Relaxed point defects in SnS2 (Fd-3m)

Each is one defect in a periodic cell, named by the atoms that it adds and removes. Nearby atoms may have rearranged, and its site needn't be the most stable one. Unless it was free, the lattice is the bulk crystal's, which may come from another functional.

Lu in place of one Sn atom (LuS32Sn15, charge -1), relaxed in r2SCAN:
48
Lattice="0 10.4399 0 -10.4399 0 0 0 0 10.4399" pbc="T T T"
Sn -7.829 2.605 0.02
S -2.652 5.244 0.023
S -5.188 7.784 0.026
S -7.75 0.063 0.062
S -10.372 2.688 0.065
Sn -7.83 0.025 2.601
Sn -10.411 2.604 2.604
S -7.829 2.608 2.597
S -2.564 2.649 2.642
Sn -2.603 5.225 2.599
S -5.183 5.25 2.584
Sn -5.214 7.831 2.602
S -2.636 7.802 2.556
S -7.791 7.874 2.643
S -10.37 0.064 2.687
S -0.026 5.198 2.652
S -5.235 10.408 2.653
Sn -5.214 0.002 5.215
S -2.653 0.028 5.239
S -5.182 2.59 5.249
Sn -2.605 2.605 5.215
S -0.028 2.657 5.196
Sn -10.436 5.218 5.214
S -2.584 5.182 5.178
S -10.404 7.779 5.237
Sn -7.828 7.828 5.215
S -5.251 7.854 5.182
S -7.775 10.404 5.193
S -7.849 5.251 5.251
S -0.061 10.375 7.743
S -5.195 0.026 7.777
Sn -5.218 2.603 7.827
S -2.642 2.564 7.787
S -10.406 5.239 7.776
Sn -7.828 5.215 7.83
S -7.87 7.792 7.787
S -2.606 7.829 7.832
Sn -0.023 7.834 7.829
Sn -2.601 10.412 7.83
S -7.794 2.638 7.873
S -5.248 5.182 7.85
S -5.24 2.658 10.402
S -7.777 5.194 10.405
Sn -5.214 5.221 10.437
S -0.057 7.749 10.368
Sn -2.599 7.833 10.409
S -2.688 10.375 10.369
Lu 0.001 10.438 10.435

Lu in place of one Sn atom (LuS32Sn15, charge +1), loosely relaxed in r2SCAN:
48
Lattice="0 10.4399 0 -10.4399 0 0 0 0 10.4399" pbc="T T T"
Sn -7.784 2.706 0.036
S -5.206 2.719 0.019
S -7.594 0.104 0.08
S -2.629 5.281 0.068
S -5.035 7.914 0.106
Sn -2.446 7.825 0.174
S -2.195 0.032 0.708
S -0.722 10.402 2.186
Sn -0.189 2.605 2.446
Sn -7.544 0.009 2.568
S -8.023 2.477 2.616
S -2.746 2.711 2.614
S -0.064 5.153 2.631
S -5.24 5.29 2.594
S -7.802 7.934 2.607
S -5.113 0.007 2.708
Sn -2.661 5.224 2.665
S -2.603 7.733 2.736
Sn -5.178 7.823 2.652
S -0.108 2.53 5.044
S -2.718 0.011 5.103
S -7.861 10.396 5.134
Sn -2.655 2.625 5.192
Sn -10.407 5.13 5.185
S -7.833 5.223 5.221
S -2.565 5.158 5.244
S -0.007 7.713 5.21
Sn -7.881 7.801 5.198
S -5.298 7.877 5.213
Sn -5.288 0.007 5.277
S -5.218 2.576 5.313
Sn -2.57 10.401 7.534
S -0.082 10.33 7.575
S -10.402 5.157 7.746
S -2.608 2.481 7.806
Sn -7.812 5.217 7.809
Sn -0.047 7.728 7.786
S -7.899 7.795 7.761
S -5.127 0.03 7.851
S -7.765 2.636 7.893
Sn -5.199 2.632 7.895
S -5.223 5.213 7.859
S -2.632 7.935 8.009
Lu -10.155 0.003 10.134
S -10.384 7.75 10.318
S -10.323 2.68 10.383
S -7.746 5.277 10.398
Sn -5.181 5.305 10.433

Lu in place of one Sn atom (LuS32Sn15, charge +3, atomic moments summing to 1.3 μB), loosely relaxed in r2SCAN:
48
Lattice="0 10.4399 0 -10.4399 0 0 0 0 10.4399" pbc="T T T"
Sn -7.789 2.628 0.006
S -5.218 2.627 0.006
Sn -5.227 5.195 0.011
S -7.724 0.032 0.125
S -10.372 2.626 0.126
S -2.648 5.159 0.071
S -5.132 7.806 0.06
S -2.539 0.002 0.491
S -1.408 10.168 2.086
Sn -7.525 0.041 2.612
S -7.882 2.547 2.612
S -2.539 2.698 2.64
Sn -10.406 2.94 2.577
S -5.166 5.285 2.62
Sn -5.231 7.835 2.633
S -2.614 7.773 2.562
S -7.816 7.952 2.636
S -5.094 0.008 2.659
Sn -2.607 5.215 2.676
S -10.435 5.375 2.659
S -2.635 0.042 5.072
S -0.012 2.607 5.084
S -7.806 10.433 5.146
Sn -2.597 2.656 5.221
S -2.538 5.199 5.238
S -7.823 5.257 5.246
S -10.399 7.796 5.239
Sn -7.818 7.829 5.234
S -5.232 7.892 5.194
Sn -5.231 0.011 5.258
S -5.161 2.569 5.282
Sn -10.39 5.234 5.253
Sn -2.538 10.407 7.506
S -0.047 10.373 7.671
S -5.071 -0.001 7.837
S -2.557 2.494 7.808
S -10.378 5.187 7.795
Sn -7.782 5.204 7.827
Sn -10.405 7.757 7.801
S -7.845 7.799 7.803
S -7.745 2.609 7.892
Sn -5.163 2.608 7.87
S -5.204 5.173 7.88
S -2.58 7.895 7.867
Lu -10.288 -0.001 10.221
S -7.777 5.195 10.424
Sn -2.606 7.637 10.4
S -0.091 7.791 10.362

Lu in place of one Sn atom (LuS32Sn15, atomic moments summing to 0.7 μB), relaxed in r2SCAN:
48
Lattice="0 10.4399 0 -10.4399 0 0 0 0 10.4399" pbc="T T T"
Sn -7.792 2.635 0.014
S -2.649 5.228 0.024
S -5.197 7.779 0.035
S -7.755 0.08 0.062
S -10.348 2.677 0.066
Sn -7.821 0.03 2.62
Sn -10.403 2.609 2.625
S -7.82 2.612 2.59
S -2.55 2.643 2.645
Sn -2.596 5.224 2.604
S -5.176 5.253 2.576
Sn -5.211 7.835 2.615
S -2.637 7.8 2.552
S -7.794 7.884 2.644
S -10.365 0.064 2.685
S -0.019 5.197 2.654
S -5.234 10.411 2.653
Sn -5.201 0.001 5.22
S -2.638 0.017 5.231
Sn -2.591 2.591 5.22
S -0.017 2.656 5.206
Sn -10.43 5.219 5.221
S -2.575 5.171 5.179
S -10.409 7.782 5.227
Sn -7.835 7.835 5.218
S -5.257 7.858 5.191
S -7.763 10.409 5.201
S -5.172 2.586 5.255
S -7.845 5.255 5.254
S -0.067 10.365 7.749
S -5.199 0.025 7.786
Sn -5.215 2.601 7.829
S -2.632 2.557 7.794
S -10.406 5.232 7.788
Sn -7.83 5.213 7.828
S -7.868 7.796 7.792
S -2.597 7.827 7.838
Sn -0.016 7.82 7.809
Sn -2.611 10.41 7.811
S -7.788 2.638 7.875
S -5.249 5.183 7.853
Lu -10.432 -0.001 10.439
S -5.217 2.649 10.409
S -7.778 5.21 10.408
Sn -5.214 5.214 10.435
Sn -2.623 7.801 10.415
S -0.067 7.76 10.368
S -2.67 10.358 10.37

Lu in place of one Sn atom (LuS32Sn15, charge +2, atomic moments summing to 0.7 μB), loosely relaxed in r2SCAN:
48
Lattice="0 10.4399 0 -10.4399 0 0 0 0 10.4399" pbc="T T T"
Sn -7.799 2.591 0.014
S -5.231 2.622 0.029
Sn -5.235 5.185 0.032
S -2.654 5.177 0.047
S -10.381 2.634 0.127
S -5.161 7.767 0.056
S -7.801 0.011 0.178
S -2.736 10.375 0.181
S -1.706 10.357 1.922
S -2.602 7.787 2.527
Sn -7.512 0.035 2.649
S -7.871 2.548 2.628
S -2.513 2.727 2.634
Sn -10.387 2.962 2.573
S -5.175 5.279 2.632
Sn -2.611 5.256 2.643
Sn -5.191 7.833 2.63
S -5.086 0.013 2.676
S -10.422 5.388 2.658
S -7.785 7.944 2.665
S -2.59 0.045 5.117
S -10.433 2.625 5.083
Sn -2.577 2.649 5.222
S -2.53 5.201 5.215
S -5.203 7.875 5.201
S -7.761 10.426 5.183
S -5.139 2.558 5.304
S -7.817 5.25 5.257
Sn -10.387 5.252 5.253
S -10.361 7.805 5.264
Sn -7.787 7.824 5.255
Sn -5.168 10.433 5.271
Sn -2.472 10.419 7.567
S -10.436 10.375 7.708
S -2.545 2.526 7.8
S -10.366 5.181 7.789
Sn -7.779 5.184 7.838
Sn -10.388 7.765 7.835
S -7.819 7.778 7.819
S -2.556 7.877 7.817
S -5.029 0 7.855
S -7.738 2.587 7.9
Sn -5.146 2.595 7.894
S -5.206 5.16 7.892
Lu -10.403 10.417 10.297
S -7.784 5.159 10.431
Sn -2.607 7.671 10.352
S -0.081 7.756 10.376
